Relaxed surfaces of AlNaKCsH2F4 (I-4m2)

Miller indices refer to the conventional cell with roughly a = 5.9 Å, c = 8.3 Å. A slab's termination, or an adsorbate's site, needn't be the most stable one. Unless it was free, the lattice is the bulk crystal's, which may come from another functional.

A (110) slab (3 Al, 3 Cs, 12 F, 6 H, 3 K and 3 Na atoms), relaxed in r2SCAN+rVV10 with the first 10 atoms held:
30
Lattice="5.8833 0 0 -0.0007 5.8833 0 0 0 27.0089" pbc="T T F"
F 2.941 2.942 12.35
Cs 2.942 0 12.578
K 0 2.942 12.578
F 0 0 12.806
Al 0 0 14.659
H 1.224 1.224 14.659
F 4.574 1.31 14.659
Na 2.941 2.942 14.659
F 1.309 4.574 14.659
H 4.659 4.659 14.659
Cs 0 2.942 8.196
F 0 0 8.294
K 2.942 0 8.712
F 2.941 2.942 8.657
Na 0 0 10.49
H 1.716 1.717 10.491
F 4.269 1.654 10.494
Al 2.941 2.942 10.493
F 1.614 4.229 10.494
H 4.167 4.167 10.491
F 0 0 16.519
K 2.942 0 16.725
Cs 0 2.942 16.792
F 2.941 2.942 16.885
F 4.106 1.507 18.655
Al 2.941 2.942 18.682
F 1.777 4.376 18.655
Na 0 0 18.893
H 1.734 1.926 19.166
H 4.149 3.958 19.166

A (111) slab (12 Al, 12 Cs, 48 F, 24 H, 12 K and 12 Na atoms), relaxed in r2SCAN+rVV10:
120
Lattice="8.3208 0 0 0 18.604 0 0 0 27.5432" pbc="T T F"
H 4.305 10.538 7.834
H 0.204 0.915 7.923
Cs 1.99 4.934 8.035
K 2.257 14.227 8.582
F 0.337 6.827 9.103
F 2.307 11.401 9.084
F 4.114 15.927 9.097
F 6.475 1.518 9.213
Al 8.301 1.854 9.223
F 1.866 2.154 9.311
Al 4.185 11.272 9.269
Na 4.256 2.087 9.389
H 8.074 3.474 9.417
F 3.98 6.482 9.415
Na 8.261 11.427 9.389
F 0.077 15.675 9.38
F 6.016 11.253 9.516
Cs 6.271 8.245 9.609
H 4.169 12.838 9.805
Cs 2.119 17.71 9.823
K 6.216 17.303 9.87
H 4.147 4.076 10.17
K 2.076 8.276 10.227
H 0.098 13.351 10.267
F 3.994 10.179 10.658
F 0.097 1.075 10.813
Na 8.24 5.64 10.926
F 2.247 5.454 11.017
Al 4.109 5.593 10.991
F 6.513 14.838 11.03
Al 0.021 14.899 11.015
Na 4.244 14.917 11.029
F 5.944 5.671 11.065
F 0.045 10.059 11.102
F 1.889 14.927 11.096
F 4.112 0.843 11.176
H 4.066 7.129 11.804
H 0 16.471 11.761
Cs 6.236 2.825 11.914
K 2.102 2.83 12.015
H 8.27 7.724 12.047
Cs 2.085 12.094 11.999
K 6.286 12.217 12.029
H 4.135 17.072 12.054
F 4.124 4.719 12.641
F 6.439 9.318 12.714
F 0.025 14.078 12.692
Al 4.128 0.002 12.82
F 5.979 0.029 12.838
Na 4.178 9.204 12.765
F 1.83 9.276 12.825
Al 8.28 9.271 12.769
F 2.277 18.596 12.805
Na 8.302 18.564 12.813
F 8.286 4.528 13.046
F 4.117 13.838 13.091
H 8.287 10.84 13.536
H 4.119 1.559 13.597
Cs 2.038 6.478 13.772
K 6.222 6.484 13.757
K 2.062 15.839 13.786
Cs 6.199 15.845 13.771
H 8.279 2.16 13.946
H 4.126 11.483 14.008
F 8.278 8.485 14.452
F 4.126 17.795 14.497
F 1.819 3.69 14.705
F 6.437 3.727 14.738
Al 8.288 3.717 14.723
Na 4.142 3.759 14.731
F 5.99 13.047 14.718
F 2.279 13.005 14.829
Na 0.017 13.119 14.778
Al 4.12 13.052 14.774
F 4.185 8.245 14.851
F 8.285 17.604 14.902
K 6.262 0.889 15.528
H 8.296 5.251 15.49
K 2.126 10.106 15.514
Cs 6.245 10.229 15.544
H 4.109 14.599 15.497
Cs 2.075 0.894 15.629
H 8.226 15.194 15.739
H 4.16 5.852 15.782
F 8.273 2.876 16.367
F 6.05 7.396 16.447
F 4.206 12.264 16.442
Na 0.084 7.406 16.514
Al 4.181 7.424 16.528
F 2.353 7.485 16.513
F 1.784 16.652 16.478
F 6.408 16.869 16.526
Na 4.08 16.683 16.617
Al 8.27 16.73 16.552
F 4.257 2.644 16.731
F 8.154 12.144 16.885
H 4.259 8.972 17.277
K 6.236 14.047 17.316
H 8.308 18.247 17.373
Cs 6.28 4.613 17.72
K 2.056 5.019 17.673
H 0.009 9.485 17.738
Cs 2.111 14.078 17.934
F 1.855 11.07 18.027
H 3.913 0.245 18.127
F 8.141 15.841 18.129
Na 0.095 1.631 18.154
F 6.026 1.564 18.232
F 4.237 6.648 18.163
Na 4.101 10.896 18.154
Al 4.14 1.865 18.321
F 2.315 2.201 18.33
Al 0.025 11.051 18.274
F 8.274 6.396 18.447
F 4.497 15.496 18.441
F 6.467 10.922 18.459
K 6.417 8.095 18.962
Cs 6.15 17.389 19.508
H 4.364 2.804 19.62
H 0.145 11.785 19.709

A (101) slab (6 Al, 6 Cs, 24 F, 12 H, 6 K and 6 Na atoms), relaxed in r2SCAN+rVV10 with the first 22 atoms held:
60
Lattice="5.8833 0 0 -0.0007 10.1906 0 0 0 30.7914" pbc="T T F"
Na 5.883 0 12.994
Na 2.941 5.095 12.994
Cs 5.882 3.396 14.195
Cs 2.94 8.492 14.195
F 4.25 0.942 14.326
F 2.941 3.21 14.326
F 1.308 6.037 14.326
F 5.882 8.306 14.326
H 1.717 0.991 14.396
H 4.658 6.086 14.396
Al 2.941 1.698 15.396
Al 5.882 6.793 15.396
H 4.165 2.405 16.395
H 1.223 7.5 16.395
F 2.941 0.186 16.465
F 1.631 2.454 16.465
F 5.882 5.281 16.465
F 4.572 7.549 16.465
K 5.882 -0.001 16.597
K 2.94 5.095 16.597
Na 5.882 3.396 17.798
Na 2.94 8.492 17.798
Na 3.111 1.824 8.724
Cs 2.999 5.319 9.193
Cs 0.102 10.057 9.241
H 4.777 2.722 9.43
F 1.386 2.662 9.542
F 0.063 4.929 9.616
H 1.817 7.883 9.638
F 3.042 10.106 9.595
F 4.338 7.81 9.662
Al 0.039 3.414 10.568
Al 3.003 8.54 10.636
F 5.86 1.846 11.558
H 1.25 4.064 11.629
F 4.519 4.072 11.587
K 0.045 6.798 11.646
F 2.955 6.996 11.684
F 1.662 9.338 11.663
H 4.201 9.273 11.657
K 2.952 1.702 11.949
Cs 2.972 1.677 18.956
F 4.227 4.31 19.09
F 2.896 6.575 19.08
Cs 5.838 6.832 19.086
F 0.046 1.549 19.222
H 1.711 4.334 19.162
F 1.321 9.47 19.189
H 4.649 9.546 19.314
Al 2.912 5.061 20.204
Al 0.027 0.035 20.319
K 5.846 3.625 21.118
H 4.108 5.748 21.164
F 1.602 5.754 21.222
K 2.751 8.182 21.247
H 1.301 0.738 21.307
F 2.927 3.533 21.265
F 0.049 8.777 21.347
F 4.694 0.897 21.395
Na 2.909 1.648 22.225

A (001) slab (3 Al, 3 Cs, 12 F, 6 H, 3 K and 3 Na atoms), relaxed in r2SCAN+rVV10 with the first 10 atoms held:
30
Lattice="5.8837 0 0 0 5.8837 0 0 0 27.1284" pbc="T T F"
Na 0 0 12.35
F 1.632 1.632 12.35
F 4.252 1.632 12.35
Al 2.942 2.942 12.35
F 1.632 4.252 12.35
F 4.252 4.252 12.35
H 2.942 2.942 14.081
K 2.942 0 14.43
Cs 0 2.942 14.43
H 0 0 14.779
Na 2.942 2.942 8.037
F 1.231 1.262 8.184
F 4.653 1.262 8.184
F 1.231 4.622 8.184
F 4.653 4.622 8.184
Al 0 0 8.457
H 0 0 10.11
Cs 2.942 0 10.249
K 0 2.942 10.214
H 2.942 2.942 10.608
Al 0 0 16.513
F 1.32 1.296 16.517
F 4.564 1.296 16.517
F 1.32 4.587 16.517
F 4.564 4.587 16.517
Na 2.942 2.942 16.569
H 0 0 18.239
K 0 2.942 18.268
Cs 2.942 0 18.799
H 2.942 2.942 18.877

A (112) slab (4 Al, 4 Cs, 16 F, 8 H, 4 K and 4 Na atoms), relaxed in r2SCAN+rVV10:
40
Lattice="5.8833 0 0 0 8.3208 0 0 0 27.8243" pbc="T T F"
F 4.458 8.213 8.413
H 1.151 8.277 8.405
Cs 2.862 2.066 9.135
Al 5.829 8.295 9.543
F 5.802 1.893 9.62
F 5.866 6.402 9.636
K 2.857 6.574 9.656
Na 5.812 4.17 9.794
H 4.651 0.008 10.863
F 1.293 0.052 10.899
F 1.695 4.184 11.026
H 4.163 4.178 11.126
F 2.967 2.298 12.302
K 5.877 1.989 12.428
Al 2.962 4.137 12.359
F 2.962 5.993 12.422
Na 2.962 0.02 12.467
Cs 0.024 6.25 12.522
H 1.724 4.107 13.569
F 4.272 4.108 13.665
F 4.555 8.268 14.159
H 1.22 8.268 14.255
Cs 2.92 2.09 15.302
F 5.865 1.833 15.402
Na 5.866 4.18 15.357
K 2.95 6.149 15.396
F 5.861 6.459 15.522
Al 5.866 8.297 15.465
H 4.664 0.018 16.699
F 1.249 0.024 16.798
F 1.651 4.213 16.925
H 4.177 4.169 16.962
Na 3.015 0.009 18.03
F 2.961 2.241 18.188
K 0.087 2.414 18.168
F 3.026 6.054 18.204
Al 2.999 4.135 18.281
Cs 0.082 6.227 18.689
H 1.793 4.116 19.419
F 4.369 4.053 19.411
